Relaxed surfaces of Ti3Ta2C4 (P-3m1)

Miller indices refer to the conventional cell with roughly a = 3.1 Å, c = 12.4 Å. A slab's termination, or an adsorbate's site, needn't be the most stable one. Unless it was free, the lattice is the bulk crystal's, which may come from another functional.

A (01-13) slab with C2Ta2Ti3 beyond the crystal's formula (C38Ta20Ti30), relaxed in r2SCAN:
88
Lattice="6.1886 0 0 -1.5471 14.7359 0 0 0 24.4632" pbc="T T F"
Ta 0 7.249 7.538
Ta 3.095 7.246 7.542
C 1.547 8.68 7.491
C 4.641 8.68 7.496
C 4.641 11.816 7.639
Ti -0.01 10.286 7.713
Ti 3.104 10.284 7.712
C 1.547 11.789 7.687
C 3.094 0.1 7.754
C 0 3.142 7.81
C 3.095 3.149 7.879
Ti 0.077 13.219 7.872
Ti 3.017 13.219 7.872
Ti 1.628 1.65 7.998
Ti 4.561 1.65 7.997
Ta 1.538 4.614 8.04
Ta 4.651 4.615 8.04
Ta 1.547 8.644 9.725
Ta 4.642 8.652 9.727
C 3.095 10.15 9.797
C 0 10.15 9.797
Ti 1.547 11.699 9.907
Ti 4.641 11.726 9.878
C -0.005 13.232 9.92
C 3.099 13.232 9.92
Ti 3.094 0.002 10.033
C 1.543 1.536 10.039
C 4.646 1.536 10.039
Ti 0 0.005 10.093
C 1.546 4.615 10.145
C 4.643 4.615 10.146
Ti 0 3.03 10.168
Ti 3.094 3.046 10.188
Ta 0 6.124 10.243
Ta 3.094 6.125 10.244
Ta -0.002 10.096 11.963
Ta 3.095 10.094 11.964
C 1.547 11.591 12.062
C 4.641 11.593 12.056
Ti 0.004 13.158 12.106
Ti 3.09 13.157 12.106
Ti 1.556 1.462 12.231
Ti 4.633 1.462 12.232
C 1.547 14.667 12.17
C 4.642 14.669 12.17
C 0 2.991 12.293
C 3.094 2.993 12.294
Ti 1.552 4.503 12.357
Ti 4.637 4.502 12.357
C 0 6.067 12.407
C 3.094 6.068 12.401
Ta 1.547 7.566 12.499
Ta 4.643 7.564 12.5
Ta 1.547 11.535 14.219
Ta 4.641 11.536 14.22
C -0.001 13.045 14.317
C 3.096 13.045 14.318
Ti 1.547 14.614 14.275
Ti 4.641 14.63 14.295
C 1.543 1.388 14.424
C 4.645 1.388 14.424
Ti 0 2.919 14.37
Ti 3.094 2.921 14.43
C 1.542 4.428 14.543
C 4.646 4.428 14.543
Ti 0 5.933 14.585
Ti 3.094 5.961 14.556
C 1.547 7.51 14.666
C 4.642 7.51 14.666
Ta -0.001 9.008 14.736
Ta 3.095 9.016 14.738
Ta -0.009 13.044 16.423
Ta 3.104 13.046 16.424
Ti 1.628 1.274 16.466
Ti 4.561 1.274 16.465
Ti 1.625 4.441 16.591
Ti 4.564 4.441 16.592
C 1.547 14.511 16.585
C 3.094 2.824 16.709
C 4.642 14.518 16.654
C 0 5.844 16.824
C 3.094 5.871 16.776
Ti 1.538 7.375 16.752
Ti 4.651 7.374 16.751
Ta 1.546 10.414 16.921
Ta 4.641 10.411 16.925
C 0 8.98 16.967
C 3.094 8.98 16.972

A (01-13) slab with C2Ta2Ti3 beyond the crystal's formula (C18Ta10Ti15), relaxed in r2SCAN:
43
Lattice="3.0943 0 0 -1.5471 14.7359 0 0 0 24.4632" pbc="T T F"
Ta -0.001 7.239 7.537
C 1.546 8.677 7.486
C 1.547 11.799 7.642
Ti -0.001 10.242 7.705
C 0 3.152 7.848
Ti 0 13.13 7.858
Ti 1.547 1.739 8.012
Ta 1.548 4.645 8.056
Ta 1.546 8.64 9.724
C -0.001 10.143 9.789
Ti 1.547 11.702 9.891
C 0 13.236 9.885
C 1.547 1.534 10.024
Ti 0 0.006 10.093
Ti 0 3.053 10.189
C 1.547 4.62 10.163
Ta 0 6.13 10.265
Ta -0.001 10.092 11.949
C 1.547 11.592 12.046
Ti 0 13.149 12.103
Ti 1.547 1.462 12.232
C 1.547 14.668 12.157
C 0 2.992 12.306
Ti 1.548 4.511 12.36
C 0 6.068 12.417
Ta 1.548 7.568 12.514
Ta 1.547 11.53 14.198
C 0 13.04 14.3
Ti 1.547 14.607 14.274
C 1.547 1.39 14.439
Ti 0 2.918 14.37
C 1.548 4.423 14.578
Ti 0 5.958 14.572
C 1.548 7.517 14.674
Ta 0.001 9.02 14.739
Ta 0 13.015 16.407
Ti 1.547 1.185 16.452
Ti 1.548 4.53 16.605
C 1.547 14.508 16.615
C 0.001 5.861 16.822
Ti 1.548 7.418 16.758
Ta 1.548 10.42 16.926
C 0.001 8.983 16.977

A (01-13) slab with C2Ti4 beyond the crystal's formula (C42Ta20Ti34), relaxed in r2SCAN:
96
Lattice="3.0943 0 0 0 29.4719 0 0 0 26.709" pbc="T T F"
C 1.547 8.604 7.496
Ta 0 7.167 7.581
C 1.547 11.723 7.6
Ti 0 10.14 7.69
C 0 26.508 7.737
Ti 0 13.011 7.806
Ti 1.547 25.187 7.816
C 0 0.103 7.893
C 0 3.15 7.918
Ti 1.547 28.116 7.969
Ti 1.547 1.567 8.068
Ta 1.547 4.562 8.112
Ta 1.547 8.604 9.741
C 0 10.109 9.78
C 0 13.237 9.797
Ta 0 23.397 9.781
C 1.547 24.885 9.843
Ti 1.547 11.668 9.86
Ti 1.547 14.793 10.035
C 0 16.286 9.967
C 0 19.34 10
Ti 0 26.491 9.971
C 1.547 27.985 10.018
Ti 0 0.024 10.135
C 1.547 1.547 10.141
Ti 1.547 17.744 10.143
C 1.547 4.602 10.224
Ta 1.547 20.758 10.193
Ti 0 3.022 10.257
Ta 0 6.098 10.314
Ta 0 10.086 11.933
C 1.547 11.593 12.005
Ti 0 13.158 12.04
Ta 1.547 24.869 12.02
C 1.547 14.672 12.083
C 0 26.353 12.14
Ti 0 16.196 12.207
C 1.547 17.721 12.208
Ti 1.547 27.918 12.191
Ti 1.547 1.471 12.321
Ti 0 19.21 12.327
C 1.547 20.79 12.293
C 0 29.416 12.272
C 0 3.001 12.372
Ti 1.547 4.5 12.447
Ta 0 22.308 12.398
C 0 6.07 12.467
Ta 1.547 7.564 12.559
Ta 1.547 11.557 14.15
C 0 13.052 14.242
Ti 1.547 14.622 14.262
C 0 16.121 14.337
Ta 0 26.286 14.311
Ti 1.547 17.651 14.388
C 0 19.177 14.438
C 1.547 27.803 14.416
Ti 0 29.384 14.382
C 1.547 1.401 14.501
Ti 0 2.925 14.502
Ti 1.547 20.675 14.518
C 1.547 4.45 14.626
C 0 22.241 14.569
Ti 0 5.964 14.669
C 1.547 7.529 14.704
Ta 1.547 23.725 14.689
Ta 0 9.036 14.776
Ta 0 13.024 16.395
C 1.547 14.52 16.485
Ti 0 16.1 16.452
Ta 1.547 27.836 16.516
Ti 1.547 1.378 16.566
C 1.547 17.574 16.568
Ti 0 19.097 16.574
C 0 2.836 16.742
Ti 1.547 4.328 16.674
C 1.547 20.609 16.691
Ti 0 22.103 16.738
C 0 29.253 16.709
Ti 1.547 7.454 16.849
C 0 5.884 16.912
C 0 9.012 16.929
C 1.547 23.709 16.866
Ta 0 25.197 16.928
Ta 1.547 10.518 16.969
Ta 1.547 14.56 18.597
Ti 1.547 17.555 18.641
Ti 1.547 20.477 18.74
C 0 15.971 18.791
C 0 19.018 18.816
Ti 0 6.111 18.903
Ti 1.547 23.406 18.893
Ti 0 8.982 19.019
C 0 22.086 18.972
C 1.547 7.399 19.109
Ta 0 11.954 19.128
C 1.547 10.518 19.213

A (01-13) slab with C4Ti6 beyond the crystal's formula (C36Ta16Ti30), relaxed in r2SCAN:
82
Lattice="3.0943 0 0 0 29.4719 0 0 0 24.4632" pbc="T T F"
C 1.547 8.592 7.492
Ta 0 7.173 7.566
C 1.547 11.687 7.61
Ti 0 10.208 7.683
C 1.547 14.764 7.683
Ti 0 13.128 7.795
C 0 26.518 7.783
C 0 0.098 7.938
C 0 3.141 7.932
Ti 0 16.037 7.865
Ti 1.547 25.195 7.875
Ti 1.547 28.109 8.018
Ti 1.547 1.556 8.103
Ta 1.547 4.551 8.114
Ta 1.547 8.605 9.726
C 0 10.101 9.775
Ti 1.547 11.66 9.842
Ta 0 23.413 9.812
C 0 13.174 9.851
C 0 16.27 9.86
C 0 19.346 9.942
C 1.547 24.895 9.905
Ti 1.547 14.678 9.957
Ti 0 26.488 10.035
Ti 1.547 17.777 10.074
C 1.547 27.983 10.079
Ti 0 0.033 10.167
C 1.547 1.549 10.18
C 1.547 4.601 10.223
Ta 1.547 20.778 10.152
Ti 0 3.023 10.279
Ta 0 6.102 10.296
Ta 0 10.083 11.939
C 1.547 11.579 12.011
Ti 0 13.146 12.024
C 1.547 14.652 12.069
Ti 0 16.179 12.111
C 1.547 17.703 12.13
Ta 1.547 24.854 12.092
C 0 26.367 12.206
Ti 1.547 27.929 12.198
Ti 0 19.202 12.266
C 1.547 20.764 12.257
C 0 29.428 12.333
Ti 1.547 1.481 12.352
C 0 3.008 12.395
Ti 1.547 4.514 12.439
Ta 0 22.278 12.372
C 0 6.081 12.453
Ta 1.547 7.577 12.524
Ta 1.547 11.558 14.167
C 0 13.059 14.24
Ti 1.547 14.636 14.185
C 0 16.111 14.283
Ti 1.547 17.626 14.296
Ta 0 26.354 14.311
C 0 19.148 14.384
Ti 1.547 20.644 14.429
Ti 0 29.355 14.389
Ti 0 2.981 14.506
C 1.547 27.786 14.521
C 1.547 1.39 14.603
C 1.547 4.486 14.612
Ti 0 6 14.622
C 0 22.237 14.558
C 1.547 7.558 14.688
Ta 0 9.055 14.737
Ta 1.547 23.718 14.651
Ta 0 13.108 16.349
Ti 0 16.104 16.36
Ti 0 19.023 16.445
C 1.547 14.519 16.531
C 1.547 17.562 16.525
Ti 1.547 1.623 16.599
Ti 0 21.937 16.588
Ti 1.547 4.532 16.668
C 1.547 20.613 16.68
C 0 2.896 16.78
Ti 1.547 7.452 16.78
C 0 5.973 16.853
Ta 1.547 10.487 16.897
C 0 9.067 16.971

A (01-13) slab with C4Ti6 beyond the crystal's formula (C36Ta16Ti30), relaxed in r2SCAN:
82
Lattice="3.0943 0 0 0 29.4719 0 0 0 26.4593" pbc="T T F"
C 0 10.261 7.603
Ti 1.547 8.905 7.696
C 0 13.368 7.711
Ti 1.547 11.786 7.818
Ti 1.547 14.662 7.896
C 0 23.406 9.621
Ta 0 7.168 9.659
C 1.547 8.652 9.728
Ta 1.547 21.999 9.659
Ti 0 10.251 9.837
Ti 1.547 25.05 9.849
C 0 26.487 9.796
C 0 0.05 9.925
C 0 3.099 9.926
C 1.547 11.766 9.858
C 1.547 14.855 9.898
C 1.547 17.924 9.932
Ti 0 13.273 9.981
Ti 1.547 28.003 10.001
Ti 1.547 1.491 10.084
Ta 1.547 4.509 10.113
Ti 0 16.346 10.091
Ta 0 19.345 10.136
Ta 1.547 8.659 11.892
Ta 0 23.383 11.859
C 1.547 24.876 11.945
C 0 10.151 11.999
Ti 1.547 11.722 12.032
Ti 0 26.435 12.03
C 0 13.227 12.089
Ti 1.547 14.759 12.133
C 0 16.287 12.147
C 1.547 27.93 12.074
Ti 0 29.451 12.143
C 1.547 1.501 12.16
C 1.547 4.573 12.208
Ti 0 2.983 12.259
Ta 0 6.09 12.297
Ti 1.547 17.789 12.269
C 0 19.352 12.255
Ta 1.547 20.862 12.338
Ta 1.547 24.808 14.121
Ta 0 10.108 14.163
Ti 0 13.215 14.201
C 0 26.318 14.204
Ti 1.547 27.881 14.191
Ti 1.547 1.438 14.326
C 1.547 11.625 14.251
C 1.547 14.697 14.299
Ti 0 16.219 14.316
C 0 29.383 14.312
C 0 2.971 14.37
Ti 1.547 4.476 14.427
C 1.547 17.74 14.386
Ti 0 19.235 14.43
C 0 6.047 14.46
C 1.547 20.794 14.515
Ta 1.547 7.538 14.567
Ta 0 22.287 14.6
Ta 1.547 11.689 16.347
Ta 0 26.324 16.323
Ti 1.547 14.707 16.375
Ti 0 29.324 16.368
Ti 0 2.925 16.479
C 0 13.099 16.534
C 0 16.148 16.534
Ti 1.547 17.666 16.458
C 1.547 27.746 16.527
C 1.547 1.342 16.562
C 1.547 4.432 16.601
Ti 0 5.947 16.622
Ti 1.547 20.619 16.611
C 1.547 7.546 16.732
C 0 19.183 16.664
Ta 0 9.03 16.8
C 0 22.264 16.838
Ta 1.547 23.671 16.8
Ti 1.547 1.536 18.564
Ti 1.547 4.412 18.641
C 0 2.83 18.748
Ti 1.547 7.293 18.763
C 0 5.937 18.856

A (01-13) slab with Ti beyond the crystal's formula (C36Ta18Ti28), relaxed in r2SCAN:
82
Lattice="3.0943 0 0 0 29.4719 0 0 0 24.4632" pbc="T T F"
Ta 0 7.348 7.508
C 1.547 8.762 7.498
C 0 0.13 7.651
C 0 3.236 7.743
Ti 0 10.419 7.746
C 1.547 11.864 7.734
Ti 1.547 28.302 7.734
Ti 1.547 1.71 7.872
C 1.547 14.924 7.933
Ta 1.547 4.676 7.954
Ti 0 13.389 7.972
C 1.547 18.012 8.049
Ti 0 16.347 8.144
Ta 0 19.381 8.317
Ta 1.547 8.703 9.724
Ta 0 23.291 9.705
C 1.547 24.747 9.678
C 1.547 27.908 9.7
C 0 10.202 9.829
Ti 0 26.343 9.801
Ti 0 0.02 9.92
C 1.547 1.56 9.919
Ti 1.547 11.77 9.954
C 0 13.266 10.029
Ti 0 3.071 10.066
C 1.547 4.651 10.06
Ta 0 6.165 10.181
Ti 1.547 14.773 10.169
C 0 16.306 10.202
C 0 19.35 10.347
Ti 1.547 17.786 10.36
Ta 1.547 20.91 10.399
Ta 1.547 24.766 11.891
C 0 26.29 11.883
Ta 0 10.097 11.997
Ti 1.547 27.852 11.951
C 0 29.381 12.008
Ti 1.547 1.462 12.083
C 1.547 11.593 12.121
C 0 2.986 12.168
Ti 0 13.16 12.2
Ti 1.547 4.5 12.264
C 0 6.066 12.343
C 1.547 14.674 12.295
Ti 0 16.198 12.38
Ta 1.547 7.562 12.466
C 1.547 17.75 12.455
Ti 0 19.28 12.512
C 1.547 20.842 12.58
Ta 0 22.366 12.572
Ta 0 26.221 14.064
C 1.547 27.781 14.116
Ti 0 29.346 14.103
C 1.547 1.354 14.261
Ti 0 2.886 14.294
Ta 1.547 11.495 14.283
C 1.547 4.394 14.434
C 0 13.008 14.403
Ti 1.547 14.589 14.397
Ti 0 5.89 14.51
C 0 16.1 14.544
Ti 1.547 17.64 14.543
C 1.547 7.458 14.634
Ta 0 8.957 14.739
Ti 1.547 20.789 14.662
C 0 19.224 14.763
C 0 22.384 14.785
Ta 1.547 23.84 14.758
Ta 1.547 27.751 16.147
Ti 1.547 1.313 16.319
C 0 29.119 16.414
C 0 2.736 16.53
Ti 1.547 4.271 16.491
Ta 0 12.984 16.509
Ti 0 15.949 16.592
C 0 5.795 16.729
Ti 1.547 7.241 16.717
C 1.547 14.424 16.72
Ti 0 18.83 16.729
C 1.547 17.53 16.812
C 0 8.898 16.965
Ta 1.547 10.312 16.956

A (01-13) slab with C2Ti4 beyond the crystal's formula (C42Ta20Ti34), relaxed in r2SCAN:
96
Lattice="3.0943 0 0 0 29.4719 0 0 0 28.7051" pbc="T T F"
C 0 10.261 7.58
Ti 1.547 8.802 7.693
Ti 1.547 11.617 7.799
C 0 23.395 9.615
Ta 0 7.169 9.651
C 1.547 8.657 9.722
Ta 1.547 21.983 9.657
Ti 0 10.246 9.822
C 1.547 11.816 9.778
Ti 1.547 25.05 9.827
C 0 26.488 9.785
C 0 0.062 9.917
C 0 3.112 9.941
C 1.547 14.864 9.947
Ti 0 13.369 10.011
C 1.547 17.92 9.97
Ti 1.547 28.019 9.986
Ti 1.547 1.508 10.085
Ta 1.547 4.524 10.132
Ti 0 16.317 10.12
Ta 0 19.334 10.159
Ta 0 23.381 11.843
Ta 1.547 8.666 11.864
C 1.547 24.88 11.917
C 0 10.166 11.96
Ti 1.547 11.734 12.012
Ti 0 26.448 12.004
C 1.547 27.941 12.05
C 0 13.245 12.063
Ti 0 29.452 12.148
C 1.547 1.51 12.157
C 1.547 4.584 12.23
Ti 1.547 14.767 12.19
C 0 16.293 12.186
Ti 0 2.993 12.267
Ta 0 6.101 12.326
Ti 1.547 17.782 12.304
C 0 19.359 12.267
Ta 1.547 20.868 12.36
Ta 0 10.119 14.103
Ta 1.547 24.825 14.087
C 1.547 11.612 14.217
Ti 0 13.184 14.25
C 0 26.316 14.18
Ti 1.547 27.885 14.221
Ti 1.547 1.44 14.332
C 1.547 14.685 14.321
C 0 29.387 14.289
C 0 2.975 14.384
Ti 0 16.22 14.373
C 1.547 17.745 14.416
Ti 1.547 4.476 14.455
C 0 6.047 14.488
Ti 0 19.246 14.485
C 1.547 20.816 14.526
Ta 1.547 7.541 14.602
Ta 0 22.306 14.619
Ta 0 26.263 16.346
Ta 1.547 11.559 16.38
Ti 1.547 14.666 16.438
C 1.547 27.773 16.438
Ti 0 29.35 16.401
C 1.547 1.367 16.519
Ti 0 2.892 16.515
C 0 13.076 16.476
C 0 16.149 16.548
C 1.547 4.415 16.642
Ti 1.547 17.68 16.558
Ti 0 5.926 16.693
C 1.547 7.494 16.745
C 0 19.19 16.656
Ti 1.547 20.684 16.701
Ta 0 8.994 16.841
C 0 22.252 16.788
Ta 1.547 23.75 16.862
Ta 1.547 27.797 18.546
Ti 1.547 1.342 18.585
Ta 0 13.136 18.574
Ti 0 16.152 18.62
Ti 1.547 4.291 18.694
Ti 0 19.113 18.719
C 0 29.212 18.735
C 0 2.796 18.758
C 1.547 14.548 18.765
C 1.547 17.598 18.788
C 0 5.844 18.928
Ti 1.547 7.414 18.883
C 1.547 20.643 18.92
Ti 0 22.082 18.878
C 0 9.003 18.983
Ta 0 25.149 19.048
Ta 1.547 10.491 19.054
C 1.547 23.736 19.091
Ti 0 6.043 20.906
Ti 0 8.858 21.012
C 1.547 7.399 21.125

A (01-13) slab with Ti4 beyond the crystal's formula (C40Ta20Ti34), relaxed in r2SCAN:
94
Lattice="3.0943 0 0 0 29.4719 0 0 0 28.7051" pbc="T T F"
C 0 10.303 7.584
Ti 1.547 8.842 7.688
Ti 1.547 11.655 7.813
Ta 0 7.193 9.633
C 0 23.37 9.605
C 1.547 8.683 9.718
Ta 1.547 21.937 9.676
C 0 26.494 9.733
Ti 0 10.271 9.827
C 1.547 11.835 9.796
Ti 1.547 24.935 9.81
C 0 3.101 9.908
Ti 1.547 27.824 9.936
Ti 0 13.376 10.044
C 1.547 14.869 9.978
C 1.547 17.911 10.011
Ti 1.547 1.693 10.068
Ta 1.547 4.597 10.11
Ti 0 16.312 10.165
Ta 0 19.317 10.21
Ta 0 23.357 11.845
Ta 1.547 8.68 11.86
C 1.547 24.856 11.898
C 0 10.177 11.965
Ti 1.547 11.741 12.033
Ti 0 26.413 11.982
C 1.547 27.95 11.966
C 1.547 1.51 12.085
C 0 13.246 12.091
Ti 0 3.027 12.24
C 1.547 4.606 12.205
Ti 1.547 14.766 12.234
C 0 16.286 12.233
Ti 0 29.453 12.16
Ta 0 6.124 12.318
C 0 19.344 12.319
Ti 1.547 17.772 12.353
Ta 1.547 20.853 12.406
Ta 0 10.114 14.108
Ta 1.547 24.825 14.058
C 0 26.324 14.145
C 1.547 11.606 14.23
Ti 1.547 27.876 14.183
C 0 29.392 14.229
Ti 1.547 1.458 14.293
C 0 2.981 14.35
Ti 0 13.176 14.28
Ti 1.547 4.483 14.425
C 1.547 14.679 14.355
Ti 0 16.202 14.412
C 0 6.054 14.476
C 1.547 17.74 14.476
Ti 0 19.255 14.522
Ta 1.547 7.546 14.597
C 1.547 20.808 14.56
Ta 0 22.307 14.647
Ta 0 26.279 16.3
Ta 1.547 11.536 16.387
C 1.547 27.788 16.386
Ti 0 29.359 16.352
C 1.547 1.374 16.473
Ti 0 2.894 16.471
C 0 13.054 16.5
Ti 1.547 14.633 16.465
Ti 1.547 17.679 16.545
C 1.547 4.414 16.615
C 0 16.15 16.62
Ti 0 5.919 16.672
C 1.547 7.483 16.74
C 0 19.181 16.739
Ti 1.547 20.719 16.723
Ta 0 8.979 16.845
C 0 22.275 16.807
Ta 1.547 23.775 16.86
Ti 1.547 1.347 18.54
Ta 1.547 27.814 18.495
Ta 0 13.063 18.595
Ti 0 15.966 18.637
C 0 2.791 18.727
Ti 1.547 4.284 18.661
C 0 29.221 18.694
C 1.547 14.559 18.797
Ti 0 19.308 18.769
C 0 5.825 18.909
Ti 1.547 7.389 18.878
Ti 0 22.197 18.895
C 0 8.976 18.987
C 1.547 20.638 18.972
Ta 0 25.195 19.029
Ta 1.547 10.467 19.072
C 1.547 23.761 19.1
Ti 0 6.005 20.892
Ti 0 8.818 21.018
C 1.547 7.357 21.121
